Relaxed surfaces of ScY3Sb4 (Pm-3m)

Miller indices refer to the conventional cell with roughly a = 6.1 Å. A slab's termination, or an adsorbate's site, needn't be the most stable one. Unless it was free, the lattice is the bulk crystal's, which may come from another functional.

A (100) slab (12 Sb, 3 Sc and 9 Y atoms), relaxed in r2SCAN+rVV10 with the first 8 atoms held:
24
Lattice="6.114 0 0 0 6.114 0 0 0 30.5849" pbc="T T F"
Sc 0 0 13.764
Sb 3.057 0 13.764
Sb 0 3.057 13.764
Y 3.057 3.057 13.764
Sb 0 0 16.821
Y 3.057 0 16.821
Y 0 3.057 16.821
Sb 3.057 3.057 16.821
Sb 3.057 0 7.542
Sb 0 3.057 7.542
Y 3.057 3.057 7.723
Sc 0 0 7.894
Y 3.057 0 10.681
Y 0 3.057 10.681
Sb 3.057 3.057 10.718
Sb 0 0 10.776
Sc 0 0 19.868
Sb 3.057 0 19.861
Sb 0 3.057 19.861
Y 3.057 3.057 19.916
Y 3.057 0 22.838
Y 0 3.057 22.838
Sb 0 0 22.904
Sb 3.057 3.057 23.125
